Relaxed structures: P4/nmm LaOBr(001) on I4/mmm Sr4P2O(001)

5 cells of LaOBr(001) on 4 of Sr4P2O(001), with [2-10] along [010]; the film is strained by +3.5% and +3.5% in the plane and −4.4% along its normal. The learned potential PET-MAD placed the film on the substrate, for up to three pairs of terminations. DFT then relaxed up to 6 Å on each side of the interface, with the rest of the substrate held and the rest of the film rigid, and the same atoms of each slab alone.

The interface (30 Br, 30 La, 42 O, 24 P and 48 Sr atoms), relaxed in r2SCAN+rVV10:
174
Lattice="9.592 0 0 0 9.592 0 0 0 57.6" pbc="T T F"
Sr 0.003 0.01 6.737
Sr 4.799 0.01 6.737
Sr 0.003 4.805 6.737
Sr 4.799 4.805 6.737
P 2.391 2.393 7.303
P 7.187 2.393 7.303
P 2.391 7.189 7.303
P 7.187 7.189 7.303
O -0.001 4.795 9.329
O 4.795 4.795 9.329
O -0.001 9.591 9.329
O 4.795 9.591 9.329
Sr 2.397 0 9.446
Sr 7.193 0 9.446
Sr 4.793 2.398 9.449
Sr 9.589 2.398 9.449
Sr 2.397 4.796 9.446
Sr 7.193 4.796 9.446
Sr 4.793 7.194 9.449
Sr 9.589 7.194 9.449
P 2.398 2.398 11.657
P 7.194 2.398 11.657
P 2.398 7.194 11.657
P 7.194 7.194 11.657
Sr 0 0 12.293
Sr 4.796 0 12.293
Sr 0 4.796 12.293
Sr 4.796 4.796 12.293
Sr 2.398 2.398 14.685
Sr 7.194 2.398 14.685
Sr 2.398 7.194 14.685
Sr 7.194 7.194 14.685
P 0 0 15.321
P 4.796 0 15.321
P 0 4.796 15.321
P 4.796 4.796 15.321
Sr 2.398 0 17.476
Sr 7.194 0 17.476
Sr 0 2.398 17.476
O 2.398 2.398 17.476
Sr 4.796 2.398 17.476
O 7.194 2.398 17.476
Sr 2.398 4.796 17.476
Sr 7.194 4.796 17.476
Sr 0 7.194 17.476
O 2.398 7.194 17.476
Sr 4.796 7.194 17.476
O 7.194 7.194 17.476
P 0 0 19.631
P 4.796 0 19.631
P 0 4.796 19.631
P 4.796 4.796 19.631
Sr 2.398 2.398 20.267
Sr 7.194 2.398 20.267
Sr 2.398 7.194 20.267
Sr 7.194 7.194 20.267
Sr 0 0 22.659
Sr 4.796 0 22.659
Sr 0 4.796 22.659
Sr 4.796 4.796 22.659
P 2.398 2.398 23.295
P 7.194 2.398 23.295
P 2.398 7.194 23.295
P 7.194 7.194 23.295
Sr 9.585 2.38 25.442
Sr 4.812 7.213 25.444
Sr 7.194 0.004 25.484
Sr 4.785 2.415 25.546
Sr 2.388 4.808 25.501
Sr 7.184 4.79 25.535
Sr 2.399 9.582 25.485
O 4.793 0.018 25.569
Sr 9.577 7.177 25.561
O 0.003 9.578 25.592
O 4.781 4.818 25.652
O 9.586 4.771 25.672
P 7.196 2.365 27.621
P 2.459 7.226 27.646
P 7.174 7.219 27.61
P 2.336 2.383 27.655
Sr 0.022 0.01 28.191
Sr 4.806 0.006 28.192
Sr 9.587 4.579 28.216
Sr 4.721 4.992 28.212
Br 4.555 0.985 31.331
Br 8.472 3.162 31.332
Br 2.652 4.896 31.329
Br 0.554 8.81 31.333
Br 6.314 6.736 31.397
La 1.621 2.06 32.841
La 7.366 0.111 32.883
La 5.465 3.97 32.914
La 9.278 5.872 32.914
La 3.544 7.767 32.863
O 2.572 0.118 33.972
O 9.292 1.093 33.99
O 6.427 2.034 33.984
O 3.544 2.979 33.991
O 0.682 3.964 34.02
O 7.379 4.912 34.041
O 4.479 5.864 34.043
O 1.614 6.844 33.985
O 8.323 7.801 34.006
O 5.45 8.747 34.012
La 4.484 1.069 35.113
La 8.345 2.986 35.131
La 2.575 4.911 35.136
La 6.405 6.84 35.139
La 0.669 8.768 35.109
Br 7.374 0.119 36.571
Br 1.619 2.037 36.571
Br 5.455 3.956 36.571
Br 9.292 5.874 36.571
Br 3.537 7.792 36.571
Br 4.497 1.079 38.496
Br 8.334 2.998 38.496
Br 2.578 4.916 38.496
Br 6.415 6.834 38.496
Br 0.66 8.753 38.496
La 7.374 0.12 39.947
La 1.619 2.039 39.947
La 5.455 3.957 39.947
La 9.292 5.875 39.947
La 3.537 7.794 39.947
O 2.578 0.12 41.07
O 9.291 1.079 41.069
O 6.415 2.038 41.07
O 3.536 2.997 41.069
O 0.659 3.957 41.07
O 7.372 4.915 41.069
O 4.496 5.875 41.07
O 1.617 6.834 41.069
O 8.333 7.793 41.07
O 5.454 8.752 41.069
La 4.498 1.081 42.193
La 8.334 2.999 42.193
La 2.579 4.918 42.193
La 6.416 6.836 42.193
La 0.661 8.755 42.193
Br 7.374 0.119 43.643
Br 1.619 2.037 43.643
Br 5.455 3.956 43.643
Br 9.292 5.874 43.643
Br 3.537 7.792 43.643
Br 4.497 1.079 45.568
Br 8.334 2.998 45.568
Br 2.578 4.916 45.568
Br 6.415 6.834 45.568
Br 0.66 8.753 45.568
La 7.377 0.123 47.019
La 1.621 2.041 47.019
La 5.458 3.96 47.019
La 9.295 5.878 47.019
La 3.54 7.797 47.019
O 2.582 0.12 48.147
O 9.296 1.08 48.146
O 6.419 2.038 48.147
O 3.541 2.998 48.146
O 0.664 3.956 48.147
O 7.378 4.916 48.146
O 4.501 5.875 48.147
O 1.622 6.835 48.146
O 8.337 7.793 48.147
O 5.459 8.753 48.146
La 4.501 1.083 49.267
La 8.337 3.001 49.267
La 2.582 4.92 49.267
La 6.419 6.838 49.267
La 0.664 8.757 49.267
Br 7.372 0.115 50.807
Br 1.617 2.034 50.807
Br 5.454 3.952 50.807
Br 9.291 5.87 50.807
Br 3.535 7.789 50.807

The strained slab of P4/nmm LaOBr(001) alone (30 Br, 30 La and 30 O atoms), relaxed in r2SCAN+rVV10:
90
Lattice="9.592 0 0 0 9.592 0 0 0 33.6" pbc="T T F"
Br 4.475 1.067 7.064
Br 8.312 2.985 7.064
Br 2.557 4.904 7.064
Br 6.393 6.822 7.064
Br 0.638 8.741 7.064
La 7.356 0.113 8.603
La 1.601 2.031 8.603
La 5.438 3.95 8.603
La 9.275 5.868 8.603
La 3.519 7.787 8.603
O 2.56 0.111 9.724
O 9.275 1.07 9.723
O 6.396 2.029 9.724
O 3.52 2.988 9.723
O 0.641 3.948 9.724
O 7.357 4.907 9.723
O 4.478 5.866 9.724
O 1.602 6.825 9.723
O 8.315 7.784 9.724
O 5.438 8.743 9.723
La 4.478 1.072 10.849
La 8.315 2.99 10.849
La 2.56 4.909 10.849
La 6.397 6.827 10.849
La 0.642 8.746 10.849
Br 7.354 0.11 12.3
Br 1.599 2.028 12.3
Br 5.436 3.946 12.3
Br 9.272 5.865 12.3
Br 3.517 7.783 12.3
Br 4.477 1.07 14.225
Br 8.314 2.988 14.225
Br 2.558 4.907 14.225
Br 6.395 6.825 14.225
Br 0.64 8.743 14.225
La 7.354 0.111 15.675
La 1.599 2.03 15.675
La 5.436 3.948 15.675
La 9.272 5.866 15.675
La 3.517 7.785 15.675
O 2.558 0.111 16.799
O 9.271 1.069 16.798
O 6.395 2.029 16.799
O 3.516 2.988 16.798
O 0.639 3.947 16.799
O 7.352 4.906 16.798
O 4.476 5.866 16.799
O 1.597 6.825 16.798
O 8.313 7.784 16.799
O 5.434 8.743 16.798
La 4.478 1.072 17.921
La 8.315 2.99 17.921
La 2.559 4.909 17.921
La 6.396 6.827 17.921
La 0.641 8.745 17.921
Br 7.354 0.11 19.372
Br 1.599 2.028 19.372
Br 5.436 3.946 19.372
Br 9.272 5.865 19.372
Br 3.517 7.783 19.372
Br 4.477 1.07 21.297
Br 8.314 2.988 21.297
Br 2.558 4.907 21.297
Br 6.395 6.825 21.297
Br 0.64 8.743 21.297
La 7.357 0.114 22.748
La 1.602 2.032 22.748
La 5.438 3.951 22.748
La 9.275 5.869 22.748
La 3.52 7.787 22.748
O 2.562 0.11 23.876
O 9.276 1.071 23.875
O 6.399 2.029 23.876
O 3.521 2.989 23.875
O 0.644 3.947 23.876
O 7.358 4.907 23.875
O 4.481 5.866 23.876
O 1.603 6.826 23.875
O 8.318 7.784 23.876
O 5.439 8.744 23.875
La 4.481 1.074 24.995
La 8.318 2.992 24.995
La 2.562 4.911 24.995
La 6.399 6.829 24.995
La 0.644 8.747 24.995
Br 7.352 0.106 26.536
Br 1.597 2.024 26.536
Br 5.434 3.943 26.536
Br 9.271 5.861 26.536
Br 3.515 7.779 26.536
